Relaxed surfaces of Cu3Sc4O8 (R-3m)

Miller indices refer to the conventional cell with roughly a = 6.4 Å, c = 17.0 Å. A slab's termination, or an adsorbate's site, needn't be the most stable one. Unless it was free, the lattice is the bulk crystal's, which may come from another functional.

A (10-11) slab (6 Cu, 16 O and 8 Sc atoms, net moment 2 μB), relaxed in r2SCAN with the first 15 atoms held:
30
Lattice="6.3971 0 0 -3.1986 6.027 0 0 0 23.9443" pbc="T T F"
O 3.199 1.699 10.031
O 0 1.869 10.017
Cu 3.199 0 10.619
Sc -1.599 3.014 10.619
Sc 1.599 3.014 10.619
O 3.199 4.158 11.221
O 0 4.328 11.207
O 1.566 2.565 12.724
O 4.831 2.565 12.724
Cu 1.599 0.849 13.256
Cu 4.798 0.849 13.256
Sc 0 3.862 13.256
Sc 3.199 3.862 13.256
O -1.566 5.159 13.788
O 1.566 5.159 13.788
O 1.583 0.832 7.51
O 4.814 0.832 7.51
Sc 3.199 1.927 8.036
Cu -1.7 5.136 8.015
Cu 1.7 5.136 8.015
Sc 0 1.989 8.1
O -1.65 3.374 8.418
O 1.65 3.374 8.418
O 0 3.329 15.223
O 3.199 3.507 15.29
Cu 0 1.557 15.46
Sc -1.617 4.764 15.848
Sc 1.617 4.764 15.848
O 3.199 5.996 16.256
O 0 5.5 16.625

A (0001) slab (12 Cu, 32 O and 16 Sc atoms, net moment 4 μB), relaxed in r2SCAN:
60
Lattice="6.3971 0 0 0 11.0801 0 0 0 26.3743" pbc="T T F"
O 6.28 10.961 7.451
Cu 0.735 1.266 8.213
Cu 4.679 0.186 8.291
Cu 6.078 9.347 8.368
O 1.377 2.621 9.269
O 3.026 5.552 9.288
O 6.229 5.607 9.328
O 1.252 8.438 9.26
O 4.674 2.63 9.375
O 4.748 8.416 9.405
O 3.205 11.006 9.403
Sc 1.405 4.634 10.141
Sc 4.646 4.616 10.127
Sc 3.03 7.322 10.136
Sc 3.052 1.855 10.262
Sc 6.238 7.291 10.369
Sc 1.583 10.04 10.462
Sc 6.186 2.07 10.641
Sc 4.521 9.997 10.79
O 1.389 0.843 11.316
O 3.011 3.665 11.288
O 6.242 3.824 11.333
O 1.488 6.473 11.365
O 4.573 6.472 11.381
O 2.958 9.086 11.432
O 4.645 0.888 11.477
O 6.308 9.27 11.5
Cu 1.41 0.842 13.111
Cu 3.124 3.674 13.069
Cu 4.618 6.429 13.193
Cu 1.42 6.497 13.181
Cu 4.608 1.004 13.263
Cu 6.322 9.253 13.305
O 1.447 0.959 14.897
O 3.109 3.656 14.874
O 6.156 3.841 14.943
O 1.374 6.455 14.993
O 4.687 6.454 15.009
O 3.043 9.103 15.042
O 4.587 1.004 15.058
O 6.21 9.262 15.086
Sc 1.323 2.929 15.585
Sc 2.988 10.857 15.733
Sc 4.781 2.887 15.913
Sc 3.04 5.635 16.005
Sc 6.251 11.072 16.113
Sc 6.229 5.604 16.238
Sc 1.448 8.311 16.247
Sc 4.603 8.293 16.233
O 0.006 1.921 16.972
O 1.55 4.511 16.969
O 3.03 7.32 17.046
O 1.475 10.296 16.999
O 4.45 4.489 17.114
O 6.224 7.375 17.086
O 4.576 10.305 17.106
Cu 2.879 3.58 18.006
Cu 1.481 1.661 18.083
Cu 3.934 0.58 18.161
O 3.082 1.966 18.923

A (21-31) slab (15 Cu, 40 O and 20 Sc atoms, net moment 5 μB), relaxed in r2SCAN with the first 31 atoms held:
75
Lattice="6.8232 0 0 -2.1733 14.3361 0 0 0 26.7793" pbc="T T F"
O 0.001 3.584 11.564
O 2.358 10.712 11.607
Sc 1.912 2.627 11.817
Cu 5.324 2.627 11.817
Cu 0.826 9.795 11.817
Sc 4.237 9.795 11.817
O -0.706 8.879 12.027
O 3.823 1.671 12.07
O 5.476 6.291 12.619
O 0.827 13.394 12.668
Sc 0.413 5.254 12.856
Cu -0.674 12.423 12.856
Sc 2.738 12.423 12.856
O 4.649 11.451 13.044
O 2.173 4.218 13.093
O 3.825 8.838 13.642
O 1.532 1.63 13.686
Cu 0 0.714 13.896
Sc 3.412 0.714 13.896
Sc -1.087 7.882 13.896
Cu 2.325 7.882 13.896
O 0.824 6.925 14.149
O 3.118 14.133 14.105
O 0.001 4.312 14.747
O 2.477 11.545 14.698
Sc 1.912 3.341 14.935
Cu 5.324 3.341 14.935
Sc 4.237 10.509 14.935
O 3.823 2.369 15.123
O -0.826 9.473 15.172
O 0.827 14.093 15.721
O 1.571 0.094 7.52
Cu 4.632 13.599 7.756
O 3.028 12.772 7.904
Sc 1.222 13.658 7.866
O -0.026 2.827 8.548
Sc 1.638 1.719 8.843
Cu 5.259 1.938 8.788
O 3.714 0.984 8.893
O 0.887 12.643 9.534
O 5.296 5.437 9.621
Sc 0.215 4.438 9.762
Cu 3.783 4.468 9.791
Sc 2.952 11.907 9.808
O 2.211 3.549 9.855
Cu -0.68 11.814 9.924
O 4.634 10.899 10.09
O 1.575 0.955 10.621
O 3.819 8.054 10.75
Sc 3.409 0.019 10.852
O 0.762 6.179 10.869
Cu 2.31 7.12 10.902
Sc 5.558 7.054 10.87
O 3.041 13.398 11.04
O 5.336 6.881 15.759
Cu -0.676 13.171 15.829
Sc 0.386 5.954 15.942
Sc 2.858 13.101 15.905
Cu 3.803 5.99 16.044
O 4.667 12.262 16.06
O 2.282 5.044 16.191
Cu 2.412 8.316 16.602
O 3.786 9.408 16.656
O 1.607 2.452 16.801
Sc 3.391 1.556 17.004
Sc -1.226 8.557 17.005
O 0.844 7.592 17.108
O 2.427 14.335 17.448
Cu 5.205 4.161 17.716
O -0.046 5.032 17.75
O 3.804 3.157 18.149
Sc 2.011 4.148 18.054
O -1.11 7.883 18.836
Sc 0.415 6.689 18.907
O 1.965 5.579 19.35

A (20-25) slab (15 Cu, 40 O and 20 Sc atoms, net moment 5 μB), relaxed in r2SCAN with the first 30 atoms held:
75
Lattice="6.3971 0 0 -3.1986 14.7281 0 0 0 26.9216" pbc="T T F"
O 0 4.849 11.841
O 3.199 5.003 11.766
Sc 1.599 6.287 11.918
Sc 4.798 6.287 11.918
O -1.566 12.249 11.886
O 1.566 12.249 11.886
Sc 0 13.651 11.918
Sc 3.199 13.651 11.918
O 1.633 0.324 11.951
O 4.764 0.324 11.951
O 3.199 7.725 11.996
O 0 7.571 12.071
Cu 0 3.473 12.997
Cu -1.599 10.837 12.997
Cu 1.599 10.837 12.997
O 3.199 14.104 13.924
O 1.633 6.622 14.044
O 4.764 6.622 14.044
O 0 13.95 13.999
Sc 1.599 0.66 14.076
Sc 4.798 0.66 14.076
Sc 0 8.024 14.076
Sc 3.199 8.024 14.076
O -1.633 9.425 14.109
O 1.633 9.425 14.109
O 3.199 1.943 14.229
O 0 2.098 14.154
Cu 1.599 5.21 15.155
Cu 4.798 5.21 15.155
Cu 0 12.574 15.155
O -0.024 1.78 7.249
O 3.163 4.119 7.744
Sc 4.696 2.82 7.838
O -0.027 4.052 7.779
Sc 1.641 2.819 7.879
O 3.172 1.412 7.967
Cu 0.006 14.67 8.946
O 3.237 10.381 9.628
Sc -0.045 4.791 9.677
Sc 3.215 4.837 9.724
O 4.746 3.278 9.828
O 0.02 13.036 9.777
O 1.585 3.325 9.862
O 4.807 6.059 9.88
O 1.356 6.407 9.908
Sc 1.669 11.647 9.942
O 3.243 12.974 9.928
O 0.119 10.16 10.01
Sc -1.601 11.629 9.955
Cu 0.552 8.332 10.258
Cu 3.157 9.064 10.817
Cu 4.674 1.817 10.89
Cu 1.667 1.867 10.943
Sc 3.199 2.501 16.07
Sc 0 2.577 16.111
O 3.199 8.326 16.186
O 0 8.405 16.212
Sc -1.636 9.765 16.212
Sc 1.636 9.765 16.212
O 0.001 11.153 16.225
O 1.549 1.105 16.254
O 4.848 1.105 16.254
O 1.612 3.805 16.275
O 4.786 3.805 16.275
O 3.199 11.059 16.331
Cu 3.196 6.475 16.443
Cu -1.74 14.319 17.251
Cu 1.742 14.319 17.252
Cu 0.001 8.92 18.201
Sc 3.199 11.519 18.223
Sc 0.001 11.751 18.159
O -1.48 10.175 18.338
O 1.481 10.175 18.338
O -1.663 12.881 18.33
O 1.665 12.881 18.33
